Relaxed point defects in Te2Mg2Li3Sb (P63mc)

Each is one defect in a periodic cell, named by the atoms that it adds and removes. Nearby atoms may have rearranged, and its site needn't be the most stable one. Unless it was free, the lattice is the bulk crystal's, which may come from another functional.

One interstitial H atom (HLi42Mg28Sb14Te28, charge +1), loosely relaxed in r2SCAN:
113
Lattice="9.2879 8.0436 0 -2.322 12.0654 0 0 0 22.7232" pbc="T T T"
Te 2.298 4.025 0.002
Te 4.598 16.09 0.006
Mg 2.275 6.725 0.822
Mg 6.906 6.7 0.829
Mg -0.011 10.738 0.833
Mg 4.609 10.708 0.835
Mg 2.295 14.722 0.846
Mg 6.935 14.773 0.827
H 0.018 2.3 2.293
Li 2.277 4.025 2.805
Li -0.032 8.072 2.79
Li 4.622 8.056 2.791
Li 9.258 8.085 2.767
Li 2.298 12.073 2.802
Li 6.965 12.064 2.797
Li 4.608 16.096 2.806
Sb 2.311 6.717 3.713
Sb 6.959 6.714 3.724
Sb -0.029 10.741 3.727
Sb 4.633 10.728 3.73
Sb 2.295 14.752 3.74
Sb 6.934 14.754 3.716
Sb -0.027 2.675 3.993
Mg 4.633 5.367 4.705
Mg -0.018 5.47 4.683
Mg 2.306 9.393 4.701
Mg 4.625 13.404 4.706
Mg 6.952 17.432 4.703
Mg 6.875 9.34 4.778
Mg 0.053 13.363 4.789
Li 2.328 6.69 6.662
Li 6.964 6.676 6.682
Li -0.011 10.69 6.692
Li 4.617 10.719 6.682
Li 2.322 14.747 6.695
Li 6.941 14.723 6.661
Li -0.003 2.604 7.069
Te -0.006 5.316 7.485
Te 4.644 5.356 7.524
Te 2.31 9.359 7.52
Te 4.632 13.392 7.522
Te 6.962 17.394 7.518
Te 6.936 9.352 7.578
Te 0.017 13.369 7.587
Li 2.372 4.035 8.608
Li 0.002 8.008 8.597
Li 4.621 8.02 8.618
Li 2.343 12.025 8.621
Li 6.917 12.075 8.605
Li 4.647 16.068 8.591
Li 6.961 20.008 8.632
Te 2.32 4.023 11.39
Te -0.001 8.027 11.388
Te 4.655 8.054 11.402
Te -2.32 12.056 11.403
Te 2.304 12.067 11.403
Te 6.967 12.067 11.39
Te 4.641 16.09 11.373
Mg 4.646 5.368 12.228
Mg 2.318 9.382 12.237
Mg -0.011 13.414 12.25
Mg 4.636 13.408 12.229
Mg 6.966 17.415 12.231
Mg -0.002 5.353 12.253
Mg 6.974 9.39 12.252
Li 2.328 4.023 14.199
Li 0.004 8.035 14.201
Li 4.648 8.046 14.205
Li -2.32 12.059 14.206
Li 2.322 12.062 14.206
Li 6.965 12.065 14.2
Li 4.647 16.085 14.18
Sb 4.646 5.367 15.112
Sb 2.318 9.384 15.121
Sb 4.639 13.41 15.117
Sb 6.966 17.424 15.114
Sb -0.002 5.349 15.159
Sb 6.975 9.395 15.161
Sb -0.014 13.415 15.157
Mg -0.004 2.684 16.111
Mg 2.325 6.705 16.079
Mg 6.965 6.699 16.077
Mg -0.007 10.721 16.077
Mg 4.634 10.733 16.08
Mg 6.954 14.748 16.082
Mg 2.321 14.756 16.079
Li 4.651 5.367 18.013
Li 2.319 9.388 18.024
Li 4.637 13.416 18.017
Li 6.961 17.42 18.015
Li -0.001 5.395 18.083
Li 6.938 9.374 18.082
Li 0.026 13.398 18.08
Te 2.328 6.718 18.896
Te 6.953 6.695 18.894
Te 0 10.719 18.891
Te 4.626 10.73 18.896
Te 2.333 14.75 18.899
Te 6.956 14.764 18.902
Te -0.005 2.686 19.086
Li 2.455 4.106 19.941
Li 4.633 8.048 19.924
Li -0.004 8.059 19.928
Li 2.319 12.067 19.931
Li 6.823 12.149 19.93
Li 4.636 16.093 19.941
Li 6.959 19.964 19.911
Mg -0.03 2.679 22.095
Te 4.605 8.043 22.708
Te 9.247 8.014 22.696
Te -0.044 8.066 22.714
Te 2.297 12.056 22.719
Te 6.93 12.076 22.719

One interstitial H atom (HLi42Mg28Sb14Te28, atomic moments summing to 0.1 μB), loosely relaxed in r2SCAN:
113
Lattice="9.2879 8.0436 0 -2.322 12.0654 0 0 0 22.7232" pbc="T T T"
Te 2.33 4.017 0.021
Te -0.016 8.036 0.005
Te 4.622 8.048 0.002
Te 2.29 12.052 0.013
Te 6.912 12.073 0.02
Te 4.612 16.084 0.009
Mg 2.305 6.709 0.851
Mg 6.92 6.694 0.859
Mg -0.019 10.714 0.861
Mg 4.609 10.715 0.867
Mg 2.316 14.722 0.872
Mg 6.941 14.765 0.851
H 0.019 2.324 2.312
Li 2.301 4.015 2.825
Li -0.027 8.063 2.814
Li 4.625 8.05 2.815
Li 9.256 8.067 2.787
Li 2.298 12.065 2.83
Li 6.937 12.059 2.816
Li 4.615 16.087 2.818
Sb 2.315 6.712 3.734
Sb 6.953 6.704 3.743
Sb -0.031 10.735 3.749
Sb 6.94 14.748 3.734
Sb 4.625 10.72 3.751
Sb 2.304 14.743 3.754
Sb -0.024 2.681 4.011
Mg 4.634 5.368 4.693
Mg -0.013 5.476 4.684
Mg 2.303 9.399 4.7
Mg 4.623 13.404 4.69
Mg 6.951 17.432 4.689
Mg 6.868 9.343 4.758
Mg 0.061 13.371 4.773
Li 2.323 6.698 6.649
Li 6.943 14.734 6.65
Li 6.954 6.681 6.67
Li -0.011 10.7 6.676
Li 4.609 10.724 6.667
Li 2.32 14.748 6.672
Li -0.008 2.615 7.023
Te -0.008 5.328 7.499
Te 4.639 5.359 7.523
Te 2.305 9.368 7.527
Te 4.632 13.403 7.522
Te 6.957 17.405 7.518
Te 6.93 9.364 7.572
Te 0.012 13.381 7.582
Li 2.36 4.038 8.591
Li -0.006 8.024 8.574
Li 4.612 8.024 8.591
Li 2.336 12.04 8.59
Li 6.918 12.083 8.588
Li 4.64 16.078 8.574
Li 6.958 20.031 8.61
Te 2.316 4.017 11.387
Te -0.004 8.03 11.377
Te 4.646 8.045 11.388
Te 2.316 12.064 11.387
Te 6.966 12.062 11.385
Te 4.638 16.086 11.373
Te 6.962 20.104 11.394
Mg -0.003 5.354 12.246
Mg 4.64 5.363 12.226
Mg 2.316 9.38 12.225
Mg 6.967 9.383 12.241
Mg -0.006 13.403 12.241
Mg 4.641 13.404 12.224
Mg 6.963 17.416 12.225
Li 2.32 4.022 14.196
Li 0.002 8.04 14.189
Li 4.65 8.048 14.195
Li -2.317 12.064 14.196
Li 2.319 12.065 14.193
Li 6.973 12.066 14.193
Li 4.647 16.086 14.179
Sb -0.003 5.361 15.142
Sb 4.644 5.369 15.111
Sb 2.317 9.389 15.113
Sb 6.976 9.392 15.143
Sb -0.013 13.413 15.142
Sb 4.641 13.41 15.11
Sb 6.964 17.429 15.11
Mg -0.002 2.69 16.097
Mg 2.32 6.709 16.075
Mg 6.964 6.704 16.072
Mg -0.006 10.725 16.072
Mg 4.637 10.731 16.074
Mg 2.317 14.753 16.074
Mg 6.958 14.752 16.074
Li 4.647 5.366 18.017
Li 2.319 9.387 18.026
Li 4.636 13.413 18.017
Li 6.962 17.421 18.016
Li -0.001 5.375 18.062
Li 6.954 9.385 18.064
Li 0.006 13.408 18.064
Te 2.324 6.714 18.886
Te 6.956 6.699 18.882
Te -0.001 10.72 18.882
Te 4.63 10.728 18.885
Te 2.326 14.748 18.886
Te 6.956 14.759 18.889
Te -0.008 2.691 19.084
Li 4.635 8.046 19.942
Li -0.006 8.052 19.944
Li 2.317 12.065 19.949
Li 4.634 16.091 19.95
Li 6.957 19.973 19.942
Li 2.441 4.098 19.968
Li 6.83 12.143 19.963
Mg -0.027 2.671 22.13
Te 6.934 20.052 22.718
